Relaxed crystal structures

Pb(AsF6)F (P-1), relaxed in r2SCAN:
{"group": "P-1", "cell": {"a": 4.661, "b": 7.244, "c": 7.474, "alpha": 105.86, "beta": 101.1, "gamma": 90.64}, "sites": [["Pb", "2i", 0.3162, 0.1522, 0.2015], ["As", "2i", 0.1491, 0.3112, 0.7124], ["F", "2i", 0.7793, 0.0769, 0.0866], ["F", "2i", 1.0105, 0.5261, 0.8149], ["F", "2i", 0.2941, 0.0957, 0.6097], ["F", "2i", 0.8706, 0.1835, 0.7629], ["F", "2i", 0.4273, 0.4377, 0.6629], ["F", "2i", 0.9358, 0.2981, 0.4906], ["F", "2i", 0.3637, 0.3138, 0.9331]]}

K3Pb2F11 (I4/mmm), relaxed in r2SCAN:
{"group": "I4/mmm", "cell": {"a": 5.922, "c": 17.027}, "sites": [["K", "2b", 0, 0, 0.5], ["K", "4d", 0, 0.5, 0.25], ["Pb", "4e", 0, 0, 0.1247], ["F", "2a", 0, 0, 0], ["F", "4e", 0, 0, 0.2464], ["F", "16m", 0.2451, 0.2451, 0.1249]]}

BaPb2F6 (P4mm), relaxed in r2SCAN:
{"group": "P4mm", "cell": {"a": 4.367, "c": 16.784}, "sites": [["Pb", "1a", 0, 0, 0], ["Ba", "1b", 0.5, 0.5, 0.1631], ["Ba", "1a", 0, 0, 0.343], ["Pb", "1b", 0.5, 0.5, 0.5208], ["Pb", "1a", 0, 0, 0.6816], ["Pb", "1b", 0.5, 0.5, 0.8408], ["F", "2c", 0.5, 0, 0.044], ["F", "1a", 0, 0, 0.131], ["F", "2c", 0.5, 0, 0.2539], ["F", "2c", 0.5, 0, 0.4372], ["F", "2c", 0.5, 0, 0.6046], ["F", "1b", 0.5, 0.5, 0.7117], ["F", "2c", 0.5, 0, 0.7991]]}

Cs2Pb3F14 (C2/m), relaxed in r2SCAN:
{"group": "C2/m", "cell": {"a": 15.858, "b": 6.011, "c": 10.914, "beta": 46.54}, "sites": [["Cs", "4i", 0.1855, 0, 0.3728], ["Pb", "2a", 0, 0, 0], ["Pb", "4i", 0.0072, 0.5, 0.2477], ["F", "4i", 0.8447, 0, 0.0773], ["F", "8j", -0.0642, 0.2514, 0.1871], ["F", "4i", 0.856, 0.5, 0.0032], ["F", "4i", 0.1619, 0.5, 0.5275], ["F", "8j", 1.0484, 0.2424, 0.3187]]}

Pb(BF4)F (P-421m), relaxed in r2SCAN:
{"group": "P-42_1m", "cell": {"a": 4.575, "c": 9.574}, "sites": [["Pb", "2c", 0, 0.5, 0.8723], ["B", "2c", 0, 0.5, 0.3384], ["F", "2a", 0, 0, 0], ["F", "4e", 0.1734, 0.6734, 0.2412], ["F", "4e", 0.6806, 0.1806, 0.5909]]}

Cs3Pb2F11 (I4/mmm), relaxed in PBEsol:
{"group": "I4/mmm", "cell": {"a": 6.355, "c": 17.845}, "sites": [["Cs", "2b", 0, 0, 0.5], ["Cs", "4d", 0, 0.5, 0.25], ["Pb", "4e", 0, 0, 0.1204], ["F", "2a", 0, 0, 0], ["F", "4e", 0, 0, 0.2376], ["F", "16m", 0.2297, 0.2297, 0.1203]]}
